Relaxed structures: β-AlGaO3/β-Al0.75Ga1.25O3 on β-Al0.5Ga1.5O3(010)

Each layer is strained to the substrate's lattice, and an alloy is one ordered cell. In a superlattice, the layers' middles were held while the interfaces relaxed.

A superlattice of the two layers (Al24Ga32O84), relaxed in r2SCAN:
140
Lattice="5.761 0 0 -2.9107 11.788 0 0 0 20.67" pbc="T T T"
O 0.203 1.943 0.007
O 2.727 2.078 0.007
Al 2.931 4.011 0.01
O 0.031 5.897 0.01
O 2.811 5.869 0.007
Al -0.093 7.762 0.007
Ga -1.466 10.732 -0.001
O 1.495 0.028 1.48
O 4.271 0.048 1.492
Al 1.376 1.899 1.483
O 1.576 3.829 1.484
O 4.105 3.957 1.489
Ga -0.026 4.812 1.487
Ga 2.87 6.947 1.489
O -1.266 7.803 1.484
O 1.256 7.907 1.483
Ga 1.497 9.908 1.467
Ga 4.337 1.129 2.968
O 0.213 1.954 2.967
O 2.725 2.086 2.967
Al 2.931 4.011 2.968
O 0.025 5.887 2.969
O 2.81 5.864 2.967
Al -0.102 7.752 2.97
O 0.085 9.694 2.965
O 2.719 9.834 2.961
Ga -1.454 10.75 2.969
O 1.5 0.043 4.45
O 4.273 0.055 4.45
Al 1.378 1.909 4.45
O 1.577 3.832 4.45
O 4.104 3.952 4.45
Ga -0.029 4.808 4.45
Ga 2.864 6.94 4.45
O -1.267 7.785 4.45
O 1.251 7.899 4.45
Ga 1.488 9.906 4.45
Ga 4.336 1.129 5.934
O 0.211 1.957 5.934
O 2.725 2.088 5.934
Al 2.931 4.012 5.934
O 0.024 5.882 5.934
O 2.81 5.862 5.934
Al -0.105 7.745 5.934
O 0.081 9.694 5.934
O 2.718 9.838 5.934
Ga -1.456 10.755 5.934
O 1.502 0.043 7.415
O 4.275 0.054 7.414
Al 1.379 1.908 7.415
O 1.577 3.833 7.415
O 4.105 3.951 7.414
Ga -0.029 4.808 7.415
Ga 2.865 6.944 7.412
O -1.268 7.788 7.414
O 1.252 7.9 7.413
Ga 1.489 9.907 7.419
Ga 4.337 1.131 8.894
O 0.213 1.955 8.895
O 2.725 2.086 8.896
Al 2.931 4.012 8.894
O 0.025 5.889 8.894
O 2.812 5.865 8.894
Al -0.101 7.752 8.893
O 0.087 9.695 8.898
O 2.722 9.832 8.903
Ga -1.452 10.75 8.894
O 1.497 0.029 10.381
O 4.273 0.048 10.368
Al 1.378 1.9 10.377
O 1.578 3.83 10.377
O 4.106 3.956 10.371
Ga -0.026 4.811 10.374
Ga 2.871 6.948 10.371
O -1.265 7.805 10.376
O 1.256 7.907 10.377
Ga 1.498 9.908 10.393
Al 2.932 4.012 11.849
O 0.032 5.898 11.849
Ga 4.333 1.103 11.861
O 0.204 1.944 11.852
O 2.728 2.079 11.852
O 2.812 5.87 11.851
Al -0.092 7.762 11.852
O 0.104 9.708 11.896
O 2.688 9.848 11.913
Ga -1.465 10.732 11.86
O 1.5 0.031 13.33
Al 1.376 1.893 13.326
O 1.577 3.828 13.326
O 4.109 3.959 13.321
Ga -0.024 4.816 13.324
Ga 2.869 6.967 13.32
O -1.259 7.809 13.325
O 1.272 7.956 13.325
Al 1.472 9.902 13.339
O 1.358 11.776 13.317
Ga 4.328 1.076 14.792
O 0.197 1.93 14.792
O 2.73 2.069 14.792
Al 2.932 4.01 14.792
O 0.038 5.912 14.792
O 2.812 5.876 14.792
Al -0.082 7.778 14.792
O 0.12 9.719 14.792
O 2.654 9.858 14.792
Ga -1.478 10.712 14.792
O 1.494 0.018 16.262
Al 1.373 1.884 16.262
O 1.576 3.825 16.262
O 4.109 3.964 16.262
Ga -0.023 4.818 16.262
Ga 2.873 6.97 16.262
O -1.259 7.824 16.262
O 1.275 7.963 16.262
Al 1.477 9.904 16.262
O 1.357 11.77 16.262
Ga 4.327 1.077 17.732
O 0.195 1.933 17.732
O 2.73 2.071 17.731
Al 2.932 4.011 17.732
O 0.038 5.906 17.733
O 2.812 5.875 17.732
Al -0.084 7.771 17.734
O 0.118 9.719 17.729
O 2.653 9.862 17.724
Ga -1.479 10.716 17.734
O 1.498 0.032 19.197
Al 1.374 1.894 19.201
O 1.576 3.827 19.201
O 4.107 3.959 19.206
Ga -0.025 4.814 19.204
Ga 2.868 6.964 19.206
O -1.26 7.806 19.201
O 1.272 7.955 19.199
Al 1.47 9.902 19.184
O 1.357 11.777 19.208
O 0.102 9.707 20.631
O 2.686 9.849 20.613
Ga 4.332 1.102 20.667
